Relaxed point defects in Ga2S2Sb (P-3)

Each is one defect in a periodic cell, named by the atoms that it adds and removes. Nearby atoms may have rearranged, and its site needn't be the most stable one. Unless it was free, the lattice is the bulk crystal's, which may come from another functional.

One Sb vacancy (Ga72S72Sb35, charge -1), relaxed in r2SCAN+rVV10:
179
Lattice="10.7768 6.222 0 0 12.444 0 0 0 33.001" pbc="T T T"
Ga 1.793 3.107 1.219
Ga 3.589 6.218 1.219
Ga 7.182 6.218 1.219
Ga 1.793 9.329 1.219
Ga 5.386 9.329 1.219
Ga 8.978 9.329 1.219
Ga 3.589 12.44 1.219
Ga 7.181 12.44 1.219
Ga 10.774 12.44 1.219
Ga 5.386 15.551 1.219
Ga 8.978 15.551 1.219
Ga 10.774 18.662 1.219
S 1.794 5.181 2.287
S 5.386 5.181 2.287
S 3.59 8.292 2.287
S 7.183 8.292 2.287
S 10.775 8.292 2.287
S 1.794 11.403 2.287
S 5.386 11.403 2.288
S 8.978 11.403 2.287
S 3.59 14.514 2.287
S 7.183 14.514 2.287
S 10.775 14.514 2.287
S 8.979 17.625 2.287
S 1.792 3.102 5.495
S 0.001 6.227 5.476
S 3.593 6.221 5.503
S 7.193 6.221 5.494
S 1.793 9.339 5.496
S 5.395 9.329 5.476
S 8.987 9.323 5.498
S 0.002 12.443 5.511
S 3.583 12.442 5.497
S 7.187 12.443 5.501
S 5.383 15.55 5.477
S 8.986 15.563 5.494
Ga 0.003 2.071 6.589
Ga 1.786 5.18 6.556
Ga 5.398 5.175 6.556
Ga 8.983 5.186 6.585
Ga 0 8.293 6.567
Ga 3.597 8.306 6.557
Ga 7.184 8.295 6.569
Ga 1.795 11.405 6.589
Ga 5.382 11.399 6.555
Ga 8.993 11.402 6.557
Ga 3.593 14.517 6.569
Ga 7.184 14.528 6.554
Ga 0 2.069 9.039
Ga 3.595 2.075 9.016
Ga 1.78 5.177 8.993
Ga 5.405 5.173 8.994
Ga 8.985 5.19 9.034
Ga 0.001 8.29 9.013
Ga 3.595 8.315 8.995
Ga 7.178 8.297 9.015
Ga 1.792 11.406 9.039
Ga 5.375 11.398 8.993
Ga 8.998 11.396 8.994
Ga 7.184 14.535 8.991
S 3.594 6.221 10.016
S 7.187 12.444 10.018
S 0 -0.001 10.124
S 1.801 3.116 10.085
S 7.178 6.224 10.084
S 1.796 9.323 10.085
S 5.385 9.338 10.083
S 8.973 9.334 10.085
S 3.598 12.445 10.084
S 10.776 12.44 10.083
S 8.98 15.549 10.079
S 5.392 15.553 10.082
Sb 3.522 6.224 13.747
Sb 10.67 10.27 13.71
Sb 3.484 14.439 13.708
Sb 7.168 16.571 13.741
Sb 7.191 8.265 13.755
Sb 3.48 10.406 13.753
Sb 7.108 12.4 13.759
Sb 10.672 14.559 13.752
Sb 9.691 7.98 15.097
Sb 2.026 12.442 15.118
Sb 2.306 4.104 15.269
Sb 5.939 6.201 15.316
Sb 2.306 8.304 15.325
Sb 5.903 10.319 15.319
Sb 9.529 12.396 15.288
Sb 5.893 14.496 15.287
Sb 9.569 16.704 15.272
Sb 8.37 14.633 17.431
Sb 8.349 10.358 17.49
Sb 4.666 12.477 17.471
Sb 1.137 2.115 17.611
Sb 8.337 6.274 17.622
Sb 1.138 10.428 17.626
Sb 4.745 4.177 17.669
Sb 1.123 6.271 17.669
Sb 4.745 8.356 17.673
Sb 7.117 12.477 19.031
Sb 3.55 2.068 19.201
Sb 7.172 4.144 19.197
Sb 3.534 6.263 19.22
Sb 10.723 6.275 19.209
Sb 7.168 8.374 19.205
Sb 10.681 10.398 19.201
Sb 3.549 10.469 19.199
Sb 10.657 14.576 19.2
S 1.794 3.115 22.925
S 5.387 3.118 22.925
S 0.003 6.225 22.924
S 7.185 6.227 22.922
S 1.794 9.336 22.925
S 5.383 9.336 22.929
S 8.981 9.337 22.931
S 3.592 12.448 22.931
S 7.186 12.449 22.94
S 8.979 15.561 22.931
S 0.001 0.001 22.979
S 3.593 6.224 22.976
Ga 1.807 1.049 24.009
Ga 3.59 4.136 24.009
Ga 0.001 4.153 23.998
Ga 7.182 4.156 23.997
Ga 1.785 7.27 24.007
Ga 5.4 7.268 24.008
Ga 8.968 7.268 24.007
Ga -0.001 10.358 24.01
Ga 3.588 10.374 23.998
Ga 7.182 10.373 23.998
Ga 5.387 13.489 23.998
Ga 8.986 13.487 23.998
Ga 1.802 1.048 26.446
Ga 3.588 4.142 26.447
Ga -0.001 4.152 26.441
Ga 7.182 4.154 26.441
Ga 1.788 7.268 26.445
Ga 5.395 7.266 26.445
Ga 8.97 7.266 26.445
Ga 3.589 10.372 26.442
Ga 7.18 10.371 26.44
Ga 5.386 13.487 26.44
Ga 8.983 13.486 26.44
Ga 10.776 16.586 26.447
S 1.791 3.116 27.527
S 5.39 3.114 27.518
S 3.591 6.225 27.501
S 7.183 6.223 27.524
S 10.776 6.226 27.501
S 1.797 9.337 27.524
S 5.386 9.338 27.519
S 8.979 9.34 27.515
S 3.594 12.446 27.516
S 7.184 12.448 27.506
S 10.774 12.446 27.519
S 8.975 15.557 27.518
S 3.59 4.144 30.718
S 1.794 7.255 30.717
S 5.386 7.255 30.718
S 8.978 7.255 30.718
S 3.59 10.366 30.718
S 7.182 10.366 30.717
S 10.774 10.366 30.718
S 1.794 13.477 30.717
S 5.386 13.477 30.718
S 8.978 13.477 30.717
S 7.182 16.588 30.718
S 10.774 16.588 30.718
Ga 1.794 3.107 31.786
Ga 3.591 6.218 31.786
Ga 7.183 6.218 31.786
Ga 1.794 9.329 31.786
Ga 5.387 9.329 31.786
Ga 8.979 9.329 31.786
Ga 3.591 12.44 31.786
Ga 7.183 12.44 31.786
Ga 10.775 12.44 31.786
Ga 5.387 15.551 31.786
Ga 8.979 15.551 31.786
Ga 10.775 18.662 31.786

One Sb vacancy (Ga72S72Sb35, charge -3), relaxed in r2SCAN+rVV10:
179
Lattice="10.7768 6.222 0 0 12.444 0 0 0 33.001" pbc="T T T"
Ga 1.814 3.1 1.216
Ga 0.017 6.211 1.217
Ga 3.609 6.212 1.216
Ga 7.202 6.211 1.216
Ga 1.813 9.323 1.216
Ga 5.405 9.322 1.217
Ga 8.997 9.322 1.216
Ga 0.016 12.434 1.216
Ga 3.609 12.433 1.216
Ga 7.201 12.434 1.216
Ga 5.405 15.545 1.217
Ga 8.998 15.544 1.216
S 0.021 2.062 2.291
S 1.817 5.172 2.291
S 5.409 5.173 2.291
S 0.021 8.283 2.291
S 3.613 8.284 2.291
S 7.206 8.283 2.29
S 1.816 11.395 2.29
S 5.409 11.394 2.291
S 9.001 11.394 2.291
S 3.613 14.505 2.291
S 7.206 14.506 2.291
S 9.002 17.616 2.291
S 1.798 3.105 5.479
S 0.004 6.223 5.475
S 3.596 6.219 5.496
S 7.193 6.221 5.481
S 1.797 9.332 5.484
S 5.396 9.33 5.471
S 8.987 9.325 5.483
S 0.005 12.441 5.486
S 3.592 12.442 5.484
S 7.189 12.442 5.495
S 5.389 15.55 5.475
S 8.987 15.557 5.479
Ga 0.011 2.066 6.559
Ga 1.797 5.175 6.552
Ga 5.405 5.174 6.551
Ga 0.008 8.29 6.557
Ga 3.605 8.299 6.552
Ga 7.192 8.291 6.557
Ga 1.804 11.401 6.56
Ga 5.392 11.396 6.551
Ga 8.998 11.397 6.55
Ga 3.6 14.513 6.556
Ga 7.194 14.522 6.55
Ga 8.992 17.625 6.558
Ga 0.005 2.067 8.998
Ga 1.788 5.176 8.983
Ga 5.407 5.174 8.982
Ga 0.005 8.291 8.993
Ga 3.599 8.31 8.984
Ga 7.186 8.293 8.994
Ga 1.796 11.404 8.999
Ga 5.381 11.395 8.983
Ga 9 11.396 8.982
Ga 3.598 14.515 8.993
Ga 7.188 14.532 8.981
Ga 8.989 17.63 8.996
S 3.594 6.222 10.015
S 7.187 12.445 10.014
S 0.001 0 10.088
S 1.798 3.111 10.068
S 0 6.221 10.07
S 7.184 6.221 10.066
S 1.796 9.33 10.067
S 5.39 9.335 10.072
S 8.979 9.332 10.067
S 3.593 12.443 10.066
S 5.389 15.553 10.07
S 8.982 15.554 10.065
Sb 3.517 6.219 13.738
Sb 7.186 8.257 13.742
Sb 10.667 10.267 13.699
Sb 3.474 10.4 13.741
Sb 3.48 14.435 13.697
Sb 10.669 14.557 13.742
Sb 7.164 16.572 13.731
Sb 7.104 12.4 13.752
Sb 9.689 7.975 15.089
Sb 2.018 12.439 15.112
Sb 2.301 4.096 15.264
Sb 5.936 6.196 15.313
Sb 2.301 8.303 15.321
Sb 5.9 10.313 15.306
Sb 9.527 12.392 15.277
Sb 5.89 14.496 15.278
Sb 9.571 16.71 15.259
Sb 8.369 14.627 17.442
Sb 8.352 10.352 17.498
Sb 4.66 12.477 17.479
Sb 1.135 2.105 17.624
Sb 8.335 6.273 17.64
Sb 1.136 10.424 17.643
Sb 4.742 4.171 17.687
Sb 1.12 6.268 17.683
Sb 4.745 8.354 17.688
Sb 7.113 12.469 19.042
Sb 3.546 2.061 19.22
Sb 3.532 6.261 19.244
Sb 10.721 6.272 19.226
Sb 7.169 8.375 19.227
Sb 10.68 10.391 19.214
Sb 3.548 10.469 19.216
Sb 10.657 14.575 19.216
Sb 7.174 16.584 19.216
S 1.794 3.114 22.934
S 5.386 3.114 22.938
S 0.003 6.225 22.938
S 7.186 6.227 22.936
S 1.793 9.334 22.936
S 5.385 9.335 22.94
S 8.98 9.334 22.941
S 3.592 12.447 22.941
S 7.187 12.445 22.95
S 8.978 15.559 22.941
S 0.001 0.001 22.995
S 3.595 6.223 22.993
Ga 1.806 1.052 24.027
Ga 3.585 4.135 24.026
Ga 7.178 4.155 24.012
Ga 1.78 7.271 24.026
Ga 5.399 7.272 24.027
Ga 8.964 7.271 24.027
Ga 3.584 10.375 24.013
Ga 7.179 10.373 24.015
Ga 10.772 10.375 24.012
Ga 5.384 13.486 24.014
Ga 8.979 13.486 24.014
Ga 10.771 16.579 24.028
Ga 7.174 4.158 26.449
Ga 3.579 10.378 26.449
Ga 7.172 10.377 26.45
Ga 10.767 10.377 26.449
Ga 5.377 13.49 26.448
Ga 8.972 13.49 26.449
Ga 1.793 1.054 26.458
Ga 3.576 4.148 26.457
Ga 1.778 7.273 26.458
Ga 5.387 7.273 26.458
Ga 8.961 7.271 26.459
Ga 10.764 16.589 26.458
S 1.786 3.119 27.538
S 5.385 3.115 27.524
S 3.588 6.228 27.512
S 7.179 6.223 27.534
S 10.773 6.227 27.51
S 1.793 9.34 27.534
S 5.382 9.343 27.529
S 8.975 9.342 27.526
S 3.591 12.447 27.525
S 7.18 12.45 27.517
S 10.77 12.446 27.526
S 8.97 15.557 27.529
S 1.775 1.049 30.714
S 3.571 4.159 30.715
S 7.163 4.159 30.715
S 1.775 7.27 30.715
S 5.367 7.271 30.714
S 8.96 7.27 30.714
S 3.571 10.381 30.715
S 7.163 10.381 30.715
S 10.755 10.381 30.715
S 5.367 13.491 30.714
S 8.959 13.493 30.714
S 10.755 16.602 30.714
Ga 1.779 3.12 31.788
Ga 5.372 3.119 31.789
Ga 3.576 6.231 31.789
Ga 7.167 6.232 31.788
Ga 10.761 6.23 31.788
Ga 1.779 9.342 31.788
Ga 5.371 9.342 31.789
Ga 8.964 9.342 31.789
Ga 3.575 12.453 31.788
Ga 7.168 12.453 31.789
Ga 10.759 12.453 31.789
Ga 8.963 15.564 31.788

One S vacancy (Ga72S71Sb36, charge -3, atomic moments summing to 0.4 μB), loosely relaxed in r2SCAN+rVV10:
179
Lattice="10.7768 6.222 0 0 12.444 0 0 0 33.001" pbc="T T T"
Ga 1.801 3.109 1.231
Ga 0.008 6.223 1.231
Ga 3.597 6.223 1.23
Ga 7.193 6.219 1.232
Ga 1.801 9.334 1.232
Ga 5.394 9.328 1.23
Ga 8.989 9.329 1.23
Ga 0.008 12.44 1.231
Ga 3.598 12.442 1.233
Ga 7.193 12.441 1.229
Ga 5.393 15.556 1.228
Ga 8.989 15.554 1.232
S 0.007 2.069 2.294
S 1.804 5.184 2.293
S 5.395 5.186 2.291
S 0.008 8.295 2.296
S 3.596 8.295 2.292
S 7.194 8.292 2.291
S 1.804 11.405 2.297
S 5.399 11.402 2.286
S 8.991 11.403 2.29
S 3.599 14.518 2.288
S 7.192 14.517 2.286
S 8.989 17.626 2.297
S 5.396 9.275 5.449
S 3.687 12.483 5.437
S 7.24 12.467 5.442
S 5.432 15.572 5.438
S 1.771 3.118 5.463
S 3.602 6.209 5.547
S 7.222 6.206 5.53
S 0.018 6.256 5.526
S 8.979 9.329 5.527
S 9.017 15.563 5.528
S 1.832 9.379 5.572
S 0.069 12.437 5.599
Ga 0.02 2.088 6.619
Ga 3.615 2.111 6.594
Ga 5.415 5.145 6.576
Ga 1.786 5.157 6.575
Ga 0.041 8.331 6.626
Ga 3.617 8.306 6.615
Ga 7.168 8.288 6.583
Ga 5.461 11.373 6.575
Ga 8.979 11.426 6.565
Ga 7.192 14.52 6.556
Ga 9.027 17.627 6.625
Ga 1.968 11.483 6.706
Ga 5.354 5.062 9.015
Ga 1.711 5.173 9.008
Ga 7.148 8.228 9.027
Ga 5.069 11.259 9.019
Ga 8.871 11.41 9.001
Ga 3.309 14.281 9.045
Ga 7.099 14.472 8.999
Ga 3.56 8.298 9.057
Ga 10.748 8.274 9.061
Ga 0.052 8.369 9.066
Ga 2.591 11.843 9.069
Ga 9.05 17.617 9.057
S 3.556 6.164 10.017
S 0.094 12.422 10.02
S 7.011 12.384 9.996
S 1.697 3.179 10.133
S 7.179 6.131 10.087
S 5.403 9.2 10.137
S 8.918 9.329 10.08
S 1.846 9.408 10.102
S 10.698 12.48 10.071
S 5.256 15.418 10.054
S 8.937 15.519 10.082
Sb 3.593 6.196 13.619
Sb 7.175 8.252 13.597
Sb 10.746 10.333 13.585
Sb 3.589 10.364 13.563
Sb 7.189 12.418 13.627
Sb 3.579 14.445 13.594
Sb 10.765 14.471 13.571
Sb 7.154 16.547 13.577
Sb 10.77 18.634 13.611
Sb 2.379 4.101 15.184
Sb 5.996 6.177 15.224
Sb 2.386 8.294 15.188
Sb 9.566 8.266 15.222
Sb 5.973 10.334 15.206
Sb 2.388 12.397 15.238
Sb 9.591 12.41 15.226
Sb 5.97 14.488 15.221
Sb 9.561 16.544 15.184
Sb 1.212 6.276 17.649
Sb 1.212 2.127 17.658
Sb 4.803 4.185 17.667
Sb 8.386 6.267 17.66
Sb 4.809 8.337 17.66
Sb 1.209 10.403 17.673
Sb 8.398 10.408 17.664
Sb 4.791 12.487 17.662
Sb 8.4 14.567 17.654
Sb 0.013 0.053 19.241
Sb 3.606 6.265 19.248
Sb 7.199 12.497 19.239
Sb 3.602 2.117 19.269
Sb 0.024 4.206 19.253
Sb 7.199 4.189 19.265
Sb 0.01 8.328 19.272
Sb 7.2 8.339 19.271
Sb 3.609 10.408 19.263
S 1.796 3.11 22.935
S 5.389 3.11 22.938
S 0.002 6.222 22.941
S 7.187 6.223 22.939
S 1.796 9.333 22.938
S 5.389 9.332 22.937
S 8.981 9.333 22.936
S 3.594 12.444 22.939
S 8.981 15.554 22.935
S 3.594 6.22 22.987
S 0.001 12.443 22.99
S 7.185 12.443 22.987
Ga 1.804 1.047 24.027
Ga 3.586 4.136 24.026
Ga 7.18 4.151 24.013
Ga 1.781 7.269 24.026
Ga 5.395 7.268 24.026
Ga 8.964 7.271 24.027
Ga 3.587 10.373 24.014
Ga 7.179 10.359 24.027
Ga 10.772 10.372 24.013
Ga 5.372 13.49 24.027
Ga 8.986 13.491 24.026
Ga 10.771 16.579 24.027
Ga 7.174 4.155 26.45
Ga 1.795 1.05 26.458
Ga 3.578 4.146 26.459
Ga 1.779 7.269 26.459
Ga 5.386 7.271 26.458
Ga 8.962 7.271 26.46
Ga 3.58 10.377 26.451
Ga 7.17 10.368 26.458
Ga 10.765 10.375 26.45
Ga 5.371 13.491 26.459
Ga 8.977 13.493 26.458
Ga 10.762 16.587 26.459
S 1.787 3.116 27.535
S 5.385 3.116 27.529
S 3.589 6.225 27.512
S 7.18 6.222 27.531
S 10.774 6.225 27.508
S 1.793 9.337 27.531
S 5.379 9.337 27.535
S 8.977 9.339 27.531
S 3.588 12.443 27.531
S 7.181 12.447 27.512
S 10.773 12.443 27.53
S 8.971 15.559 27.536
S 1.794 1.04 30.725
S 3.589 4.151 30.723
S 7.184 4.15 30.724
S 1.795 7.262 30.723
S 5.387 7.259 30.723
S 8.979 7.261 30.723
S 3.591 10.372 30.725
S 7.183 10.371 30.723
S 10.774 10.374 30.724
S 5.387 13.482 30.724
S 8.98 13.484 30.723
S 10.776 16.594 30.722
Ga 0 0.001 31.798
Ga 1.794 3.113 31.798
Ga 5.388 3.114 31.796
Ga 0 6.225 31.798
Ga 3.592 6.224 31.798
Ga 7.185 6.223 31.799
Ga 1.795 9.335 31.799
Ga 5.388 9.332 31.797
Ga 8.981 9.334 31.798
Ga 3.592 12.445 31.799
Ga 7.186 12.445 31.797
Ga 8.982 15.557 31.799

One interstitial Ga atom (Ga73S72Sb36, charge -1), loosely relaxed in r2SCAN+rVV10:
181
Lattice="10.7768 6.222 0 0 12.444 0 0 0 33.001" pbc="T T T"
Ga 1.788 3.111 1.206
Ga 5.381 3.109 1.206
Ga 3.584 6.221 1.205
Ga 7.178 6.22 1.207
Ga 10.769 6.221 1.206
Ga 1.79 9.331 1.205
Ga 5.38 9.332 1.206
Ga 8.974 9.332 1.206
Ga 3.587 12.442 1.207
Ga 7.177 12.443 1.206
Ga 10.77 12.441 1.207
Ga 8.973 15.554 1.206
S 3.586 2.072 2.27
S 1.792 5.183 2.273
S 5.382 5.184 2.27
S 8.976 5.183 2.273
S 3.587 8.294 2.273
S 7.179 8.295 2.27
S 10.771 8.294 2.273
S 1.791 11.405 2.27
S 5.384 11.404 2.273
S 8.975 11.405 2.272
S 7.179 14.516 2.273
S 10.771 14.516 2.27
S 0.027 0.031 5.431
S 1.818 3.142 5.419
S 5.4 3.141 5.421
S 0.018 6.249 5.413
S 3.611 6.254 5.44
S 7.195 6.259 5.406
S 1.821 9.359 5.418
S 5.413 9.358 5.425
S 8.998 9.357 5.425
S 3.608 12.479 5.41
S 7.203 12.466 5.439
S 9.01 15.585 5.428
Ga 0.026 2.109 6.494
Ga 3.606 2.1 6.497
Ga 1.812 5.21 6.494
Ga 5.416 5.214 6.494
Ga 8.993 5.226 6.474
Ga 0.034 8.317 6.489
Ga 3.618 8.333 6.501
Ga 7.208 8.32 6.501
Ga 1.828 11.429 6.489
Ga 5.391 11.43 6.49
Ga 9.012 11.428 6.494
Ga 7.203 14.552 6.473
Ga 0.032 2.12 8.928
Ga 3.609 2.1 8.937
Ga 1.821 5.21 8.929
Ga 5.42 5.215 8.929
Ga 9.006 5.253 8.902
Ga 0.058 8.308 8.923
Ga 3.625 8.335 8.939
Ga 7.211 8.323 8.943
Ga 1.836 11.424 8.922
Ga 5.396 11.422 8.923
Ga 9.017 11.426 8.93
Ga 7.189 14.552 8.902
S 9.012 15.592 9.949
S 0.031 0.034 9.964
S 1.822 3.146 10.016
S 5.413 3.137 10.003
S 0.024 6.249 10.013
S 7.213 6.249 10.013
S 3.619 6.251 9.988
S 1.82 9.362 10.018
S 5.416 9.365 10.019
S 9.006 9.361 10.017
S 3.613 12.47 10.012
S 7.206 12.481 9.967
Ga 8.311 14.4 12.327
Sb 6.971 4.065 13.494
Sb 0.026 8.066 13.587
Sb 10.717 10.248 13.741
Sb 3.497 14.422 13.711
Sb 10.711 18.596 13.657
Sb 3.517 10.23 13.807
Sb 7.094 12.242 13.762
Sb 3.576 6.185 13.881
Sb 7.059 8.154 13.854
Sb 9.449 16.436 15.034
Sb 5.917 14.444 15.244
Sb 9.527 8.165 15.331
Sb 9.534 12.336 15.312
Sb 2.284 12.356 15.306
Sb 2.336 4.051 15.354
Sb 5.878 10.242 15.417
Sb 2.37 8.232 15.507
Sb 5.918 6.149 15.559
Sb 4.74 8.229 17.694
Sb 1.139 10.358 17.735
Sb 4.704 12.424 17.747
Sb 1.153 2.078 17.782
Sb 4.733 4.142 17.784
Sb 1.156 6.22 17.755
Sb 8.322 6.2 17.753
Sb 8.326 10.322 17.757
Sb 8.351 14.556 17.757
Sb 10.725 6.211 19.332
Sb 7.129 12.439 19.283
Sb 3.544 2.049 19.383
Sb 7.126 4.16 19.385
Sb 3.539 6.231 19.386
Sb 7.15 8.279 19.407
Sb 3.524 10.369 19.374
Sb 10.716 10.376 19.364
Sb 10.75 14.517 19.36
S 0.011 0.02 23.018
S 1.806 3.131 22.965
S 5.392 3.138 22.962
S 0.01 6.241 22.957
S 3.6 6.24 23.02
S 7.195 6.244 22.956
S 1.803 9.353 22.954
S 5.396 9.352 22.952
S 8.986 9.353 22.952
S 3.602 12.466 22.953
S 7.192 12.468 23.002
S 8.991 15.576 22.959
Ga 1.819 1.063 24.045
Ga 0.003 4.169 24.025
Ga 7.192 4.172 24.026
Ga 1.789 7.289 24.044
Ga 5.408 7.289 24.042
Ga 8.975 7.289 24.041
Ga 0.013 10.376 24.045
Ga 3.601 10.392 24.021
Ga 7.189 10.382 24.035
Ga 5.383 13.513 24.039
Ga 8.998 13.508 24.039
Ga 3.596 4.156 24.059
Ga 1.816 1.062 26.481
Ga 0.015 4.167 26.467
Ga 3.601 4.161 26.492
Ga 7.2 4.168 26.467
Ga 1.801 7.285 26.479
Ga 5.406 7.286 26.479
Ga 8.985 7.286 26.478
Ga 0.013 10.381 26.482
Ga 3.609 10.389 26.463
Ga 7.193 10.387 26.471
Ga 5.397 13.507 26.475
Ga 8.998 13.505 26.476
S 0.012 0.019 27.531
S 5.408 3.132 27.549
S 0.011 6.236 27.546
S 3.606 6.245 27.536
S 7.197 6.238 27.547
S 1.816 9.356 27.548
S 8.994 9.358 27.544
S 3.608 12.458 27.545
S 7.198 12.464 27.532
S 1.803 3.13 27.558
S 5.4 9.356 27.551
S 8.991 15.574 27.551
S 1.78 1.04 30.711
S 3.576 4.151 30.711
S 7.168 4.152 30.71
S 1.779 7.262 30.708
S 5.372 7.262 30.711
S 8.964 7.262 30.709
S 3.576 10.374 30.709
S 7.168 10.373 30.711
S 10.76 10.374 30.709
S 5.372 13.484 30.709
S 8.964 13.484 30.71
S 10.76 16.595 30.711
Ga 1.779 3.114 31.777
Ga 5.373 3.113 31.778
Ga 3.575 6.225 31.777
Ga 7.169 6.225 31.779
Ga 10.76 6.225 31.778
Ga 1.781 9.335 31.777
Ga 5.372 9.336 31.777
Ga 8.965 9.335 31.778
Ga 3.577 12.446 31.778
Ga 7.168 12.447 31.778
Ga 10.761 12.446 31.778
Ga 8.964 15.558 31.778

One interstitial Ga atom (Ga73S72Sb36, charge -3), relaxed in r2SCAN+rVV10:
181
Lattice="10.7768 6.222 0 0 12.444 0 0 0 33.001" pbc="T T T"
Ga 1.814 3.108 1.208
Ga 0.018 6.218 1.208
Ga 3.609 6.219 1.208
Ga 7.202 6.218 1.208
Ga 1.814 9.33 1.208
Ga 5.406 9.329 1.209
Ga 8.998 9.33 1.209
Ga 0.017 12.441 1.208
Ga 3.61 12.44 1.208
Ga 7.201 12.441 1.209
Ga 5.406 15.552 1.209
Ga 8.998 15.551 1.209
S 0.022 2.069 2.279
S 1.818 5.179 2.28
S 5.41 5.18 2.28
S 0.022 8.29 2.279
S 3.614 8.291 2.28
S 7.207 8.29 2.279
S 1.817 11.402 2.279
S 5.41 11.401 2.28
S 9.002 11.402 2.279
S 3.615 14.512 2.278
S 7.206 14.513 2.28
S 9.002 17.623 2.28
S 1.835 3.125 5.409
S 0.034 6.24 5.407
S 3.627 6.238 5.427
S 7.22 6.236 5.41
S 1.826 9.344 5.409
S 5.427 9.344 5.402
S 9.012 9.345 5.402
S 0.035 12.458 5.43
S 3.627 12.462 5.407
S 7.22 12.46 5.429
S 5.418 15.569 5.405
S 9.018 15.573 5.407
Ga 0.039 2.097 6.478
Ga 1.829 5.195 6.479
Ga 5.435 5.192 6.481
Ga 0.036 8.308 6.485
Ga 3.634 8.318 6.48
Ga 7.226 8.306 6.483
Ga 1.846 11.413 6.481
Ga 5.421 11.411 6.476
Ga 9.029 11.411 6.478
Ga 3.634 14.529 6.487
Ga 7.224 14.543 6.476
Ga 9.015 17.638 6.488
Ga 0.038 2.11 8.905
Ga 1.825 5.197 8.907
Ga 5.438 5.195 8.91
Ga 0.037 8.309 8.919
Ga 3.632 8.329 8.908
Ga 7.224 8.307 8.916
Ga 1.85 11.414 8.908
Ga 5.417 11.409 8.902
Ga 9.032 11.409 8.907
Ga 3.636 14.531 8.922
Ga 7.224 14.556 8.903
Ga 9.01 17.641 8.918
S 0.043 0.028 9.942
S 3.626 6.245 9.944
S 7.219 12.467 9.925
S 1.833 3.132 9.989
S 0.033 6.237 9.995
S 7.215 6.24 10
S 1.827 9.349 9.994
S 5.429 9.348 9.993
S 9.012 9.347 9.999
S 3.631 12.457 9.994
S 5.426 15.575 10
S 9.017 15.572 9.998
Sb 3.57 14.46 13.438
Sb 3.63 10.248 13.482
Sb 7.229 12.32 13.522
Sb 10.369 18.368 13.49
Sb 0.026 3.997 13.585
Sb 3.658 6.061 13.629
Sb 0.019 8.175 13.619
Sb 7.515 16.749 13.58
Sb 7.117 8.333 13.764
Sb 2.37 12.363 15.019
Sb 5.972 14.423 15.031
Sb 2.461 8.188 15.148
Sb 2.415 3.99 15.183
Sb 9.616 8.119 15.186
Sb 9.594 12.293 15.177
Sb 6.051 6.133 15.256
Sb 5.898 10.469 15.311
Sb 9.683 16.383 15.386
Ga 4.583 12.719 16.709
Sb 1.263 6.192 17.549
Sb 8.401 10.24 17.462
Sb 1.441 1.965 17.732
Sb 4.825 4.047 17.742
Sb 8.473 6.121 17.653
Sb 4.86 8.408 17.701
Sb 1.442 10.374 17.739
Sb 8.397 14.377 17.722
Sb 0.053 4.091 19.107
Sb 3.631 6.207 19.181
Sb 7.298 8.238 19.199
Sb 0.11 8.275 19.172
Sb 0.081 12.384 19.27
Sb 7.257 16.524 19.292
Sb 4.876 12.692 19.373
Sb 7.787 12.173 19.476
Sb 3.608 10.094 19.632
Sb 3.168 2.985 19.815
S 1.705 3.119 23.032
S 5.321 3.125 22.986
S 3.521 6.236 23.008
S 7.119 6.237 22.987
S 10.703 6.237 23.035
S 1.72 9.347 23.002
S 5.323 9.349 22.993
S 8.912 9.351 22.985
S 3.509 12.462 22.999
S 7.104 12.466 23.032
S 10.709 12.457 22.98
S 8.916 15.567 22.983
Ga 1.719 1.048 24.098
Ga 3.521 4.159 24.065
Ga 7.116 4.162 24.06
Ga 1.714 7.272 24.07
Ga 5.321 7.273 24.067
Ga 8.897 7.288 24.076
Ga 3.518 10.388 24.067
Ga 7.115 10.379 24.073
Ga 10.686 10.398 24.08
Ga 5.296 13.506 24.078
Ga 8.919 13.5 24.069
Ga 10.698 16.6 24.081
Ga 1.73 1.049 26.521
Ga 3.527 4.159 26.497
Ga 7.121 4.163 26.497
Ga 1.722 7.274 26.503
Ga 5.326 7.273 26.5
Ga 8.905 7.283 26.508
Ga 3.527 10.386 26.501
Ga 7.119 10.383 26.503
Ga 10.701 10.395 26.51
Ga 5.307 13.503 26.507
Ga 8.921 13.498 26.502
Ga 10.705 16.605 26.51
S 1.732 3.13 27.572
S 5.329 3.13 27.574
S 3.53 6.235 27.559
S 7.121 6.232 27.574
S 10.705 6.235 27.573
S 1.736 9.346 27.571
S 5.327 9.344 27.571
S 8.916 9.35 27.585
S 3.531 12.451 27.587
S 7.12 12.461 27.556
S 10.714 12.462 27.586
S 8.916 15.566 27.579
S 1.774 1.054 30.712
S 3.569 4.164 30.712
S 7.162 4.165 30.712
S 1.774 7.275 30.712
S 5.365 7.276 30.711
S 8.958 7.275 30.714
S 3.569 10.386 30.712
S 7.161 10.386 30.712
S 10.754 10.386 30.712
S 5.366 13.497 30.712
S 8.958 13.497 30.712
S 10.754 16.607 30.712
Ga 1.778 3.126 31.784
Ga 5.37 3.126 31.784
Ga 3.575 6.236 31.784
Ga 7.165 6.236 31.784
Ga 10.759 6.235 31.784
Ga 1.778 9.347 31.784
Ga 5.37 9.347 31.784
Ga 8.962 9.347 31.784
Ga 3.574 12.458 31.784
Ga 7.167 12.458 31.784
Ga 10.758 12.458 31.784
Ga 8.961 15.569 31.784
